Relaxed structures: Fm-3m PbS(110) on C2/m BaBiO3(010)

2 cells of PbS(110) on 1 of BaBiO3(010), with [001] along [001]; the film is strained by +4.3% and +2.9% in the plane and −2.7% along its normal. The learned potential PET-MAD placed the film on the substrate, for up to three pairs of terminations. DFT then relaxed up to 6 Å on each side of the interface, with the rest of the substrate held and the rest of the film rigid, and the same atoms of each slab alone.

The interface (16 Ba, 16 Bi, 48 O, 22 Pb and 22 S atoms), relaxed in r2SCAN+rVV10:
124
Lattice="6.1956 0 0 0.0505 8.6554 0 0 0 60.48" pbc="T T F"
O 4.743 8.6 7.324
O 0.8 4.289 7.375
Bi 2.671 4.323 8.176
Ba 5.872 2.233 8.398
Ba 6.044 6.508 8.361
O 2.702 6.595 8.446
O 3.058 2.104 8.511
Bi 3.095 8.654 8.492
O 1.113 0.15 9.345
O 4.877 4.588 9.887
O 1.801 4.191 10.136
O 4.157 8.526 10.256
Bi 6.13 0.001 11.432
O 5.859 2.278 11.392
Bi 0.043 4.358 11.415
Ba 3.133 6.36 11.432
Ba 3.089 2.202 11.453
O 0.414 6.435 11.495
O 1.504 3.981 12.913
O 4.742 4.675 12.913
O 1.619 0.347 13.005
O 4.627 8.308 13.005
Bi 3.098 0 14.492
O 3.562 2.077 14.492
Ba 0.053 2.172 14.492
Bi 3.123 4.328 14.492
Ba 6.193 6.483 14.492
O 2.684 6.579 14.492
O 1.619 0.347 15.979
O 4.627 8.308 15.979
O 1.504 3.981 16.072
O 4.742 4.675 16.072
Bi 0 0 17.559
Ba 3.07 2.155 17.559
O 5.757 2.251 17.559
Bi 0.025 4.328 17.559
O 0.49 6.404 17.559
Ba 3.176 6.5 17.559
O 1.504 3.981 19.046
O 4.742 4.675 19.046
O 1.619 0.347 19.138
O 4.627 8.308 19.138
Bi 3.098 0 20.625
O 3.562 2.077 20.625
Ba 0.053 2.172 20.625
Bi 3.123 4.328 20.625
Ba 6.193 6.483 20.625
O 2.684 6.579 20.625
O 1.619 0.347 22.112
O 4.627 8.308 22.112
O 1.504 3.981 22.205
O 4.742 4.675 22.205
Bi 0 0 23.692
Ba 3.07 2.155 23.692
O 5.757 2.251 23.692
Bi 0.025 4.328 23.692
O 0.49 6.404 23.692
Ba 3.176 6.5 23.692
O 1.504 3.981 25.179
O 4.742 4.675 25.179
O 1.619 0.347 25.271
O 4.627 8.308 25.271
O 2.661 6.545 26.646
Ba 0.032 2.189 26.742
Bi 3.113 8.608 26.734
O 3.459 2.035 26.781
Bi 3.122 4.349 26.752
Ba 6.195 6.535 26.777
O 1.417 0.213 28.193
O 4.862 4.794 28.343
O 4.458 8.287 28.285
O 1.663 4.135 28.503
O 5.818 2.219 29.36
Ba 3.17 2.048 29.555
Ba 3.222 6.378 29.778
Bi 0.031 0.071 29.858
Bi 0.046 4.322 29.882
O 0.69 6.546 30.008
O 3.464 4.114 31.231
O 1.614 0.553 31.304
S 3.96 3.141 32.469
Pb 1.285 2.357 32.717
Pb 1.176 7.136 32.667
S 4.642 7.282 32.701
Pb 4.358 5.065 34.622
Pb 4.263 0.534 34.691
S 1.344 0.579 34.735
S 1 4.998 34.796
S 4.418 7.332 36.72
Pb 1.055 2.909 36.813
S 4.432 2.929 36.821
Pb 1.11 7.076 36.796
S 1.146 0.723 38.848
Pb 4.244 0.723 38.848
S 1.171 5.05 38.848
Pb 4.269 5.05 38.848
Pb 1.158 2.886 40.892
S 4.256 2.886 40.892
Pb 1.183 7.214 40.892
S 4.281 7.214 40.892
S 1.146 0.723 42.936
Pb 4.244 0.723 42.936
S 1.171 5.05 42.936
Pb 4.269 5.05 42.936
Pb 1.158 2.886 44.98
S 4.256 2.886 44.98
Pb 1.183 7.214 44.98
S 4.281 7.214 44.98
S 1.146 0.723 47.025
Pb 4.244 0.723 47.025
S 1.171 5.05 47.025
Pb 4.269 5.05 47.025
Pb 1 2.881 49.007
S 4.491 2.887 48.976
Pb 1.025 7.209 49.007
S 4.516 7.215 48.976
Pb 4.132 0.724 51.255
Pb 4.157 5.052 51.255
S 0.922 0.734 51.351
S 0.947 5.062 51.351
S 3.892 2.887 53.025
S 3.917 7.214 53.025
Pb 1.25 2.898 53.12
Pb 1.275 7.226 53.12

The strained slab of Fm-3m PbS(110) alone (22 Pb and 22 S atoms), relaxed in r2SCAN+rVV10:
44
Lattice="6.1956 0 0 0.0505 8.6554 0 0 0 33.6" pbc="T T F"
Pb 1.266 2.927 6.615
Pb 0.756 7.249 6.625
S 3.911 2.925 6.707
S 4.317 7.256 6.679
S 0.946 0.775 8.395
S 0.957 5.071 8.403
Pb 4.133 0.758 8.475
Pb 4.151 5.091 8.476
Pb 0.972 2.921 10.719
S 4.467 2.93 10.748
Pb 1.022 7.248 10.732
S 4.511 7.251 10.759
S 1.138 0.759 12.713
Pb 4.235 0.759 12.713
S 1.163 5.087 12.713
Pb 4.261 5.087 12.713
Pb 1.15 2.923 14.757
S 4.248 2.923 14.757
Pb 1.175 7.25 14.757
S 4.273 7.25 14.757
S 1.138 0.759 16.801
Pb 4.235 0.759 16.801
S 1.163 5.087 16.801
Pb 4.261 5.087 16.801
Pb 1.15 2.923 18.845
S 4.248 2.923 18.845
Pb 1.175 7.25 18.845
S 4.273 7.25 18.845
S 1.138 0.759 20.889
Pb 4.235 0.759 20.889
S 1.163 5.087 20.889
Pb 4.261 5.087 20.889
S 4.483 2.924 22.841
S 4.508 7.251 22.841
Pb 0.992 2.917 22.872
Pb 1.017 7.245 22.872
Pb 4.124 0.76 25.12
Pb 4.149 5.088 25.12
S 0.914 0.77 25.216
S 0.939 5.098 25.216
S 3.884 2.923 26.89
S 3.909 7.251 26.89
Pb 1.242 2.934 26.985
Pb 1.267 7.262 26.985

The interface (16 Ba, 16 Bi, 48 O, 22 Pb and 22 S atoms), relaxed in r2SCAN+rVV10:
124
Lattice="6.1956 0 0 0.0505 8.6554 0 0 0 60.48" pbc="T T F"
O 1.434 4.199 7.202
O 4.792 4.461 7.204
Bi 3.113 4.327 8.287
Bi 3.143 8.652 8.32
Ba 6.16 2.465 8.383
Ba 0.071 6.196 8.388
O 3.448 2.245 8.671
O 2.784 6.408 8.673
O 1.556 0.267 9.684
O 4.678 8.381 9.687
O 1.561 4.05 10
O 4.693 4.601 10
Bi 6.192 0.001 11.368
Ba 3.075 2.186 11.381
O 5.821 2.261 11.415
Bi 0.025 4.329 11.449
O 0.426 6.398 11.415
Ba 3.166 6.464 11.38
O 1.504 3.981 12.898
O 4.742 4.675 12.898
O 1.619 0.347 12.99
O 4.627 8.308 12.99
Bi 3.098 0 14.477
O 3.562 2.077 14.477
Ba 0.053 2.172 14.477
Bi 3.123 4.328 14.477
Ba 6.193 6.483 14.477
O 2.684 6.579 14.477
O 1.619 0.347 15.964
O 4.627 8.308 15.964
O 1.504 3.981 16.057
O 4.742 4.675 16.057
Bi 0 0 17.544
Ba 3.07 2.155 17.544
O 5.757 2.251 17.544
Bi 0.025 4.328 17.544
O 0.49 6.404 17.544
Ba 3.176 6.5 17.544
O 1.504 3.981 19.031
O 4.742 4.675 19.031
O 1.619 0.347 19.123
O 4.627 8.308 19.123
Bi 3.098 0 20.61
O 3.562 2.077 20.61
Ba 0.053 2.172 20.61
Bi 3.123 4.328 20.61
Ba 6.193 6.483 20.61
O 2.684 6.579 20.61
O 1.619 0.347 22.097
O 4.627 8.308 22.097
O 1.504 3.981 22.19
O 4.742 4.675 22.19
Bi 0 0 23.677
Ba 3.07 2.155 23.677
O 5.757 2.251 23.677
Bi 0.025 4.328 23.677
O 0.49 6.404 23.677
Ba 3.176 6.5 23.677
O 1.504 3.981 25.164
O 4.742 4.675 25.164
O 1.619 0.347 25.256
O 4.627 8.308 25.256
O 3.565 2.116 26.647
Bi 3.101 0.021 26.716
Ba 0.042 2.117 26.662
O 2.731 6.586 26.746
Bi 3.094 4.324 26.763
Ba 6.21 6.504 26.769
O 1.639 0.369 28.151
O 1.31 3.792 28.341
O 4.604 8.491 28.263
O 4.5 4.503 28.714
O 0.49 6.471 29.394
Ba 3.072 2.149 29.628
Ba 3.106 6.719 29.776
Bi 6.243 8.596 29.843
Bi 6.212 4.34 29.934
O 5.498 2.173 30.504
O 2.02 0.185 31.138
O 4.998 7.981 31.516
S 2.018 1.099 32.522
Pb 5.213 1.365 32.748
S 2.567 5.691 32.781
Pb 5.348 6.102 32.84
Pb 2.451 3.691 34.736
Pb 2.277 7.81 34.782
S 5.243 3.606 34.903
S 5.545 7.78 34.907
S 2.252 5.542 36.796
S 2.47 1.298 36.916
Pb 5.281 1.446 36.896
Pb 5.482 5.623 36.901
Pb 2.326 3.472 38.953
S 5.424 3.472 38.953
Pb 2.352 7.8 38.953
S 5.449 7.8 38.953
S 2.314 1.308 40.998
Pb 5.412 1.308 40.998
S 2.339 5.636 40.998
Pb 5.437 5.636 40.998
Pb 2.326 3.472 43.042
S 5.424 3.472 43.042
Pb 2.352 7.8 43.042
S 5.449 7.8 43.042
S 2.314 1.308 45.086
Pb 5.412 1.308 45.086
S 2.339 5.636 45.086
Pb 5.437 5.636 45.086
Pb 2.326 3.472 47.13
S 5.424 3.472 47.13
Pb 2.352 7.8 47.13
S 5.449 7.8 47.13
S 2.549 1.309 49.082
Pb 5.253 1.303 49.112
S 2.574 5.637 49.082
Pb 5.279 5.63 49.112
Pb 2.215 3.474 51.361
Pb 2.24 7.802 51.361
S 5.2 3.484 51.457
S 5.225 7.811 51.457
S 1.95 1.308 53.131
S 1.975 5.636 53.131
Pb 5.503 1.32 53.226
Pb 5.529 5.647 53.226
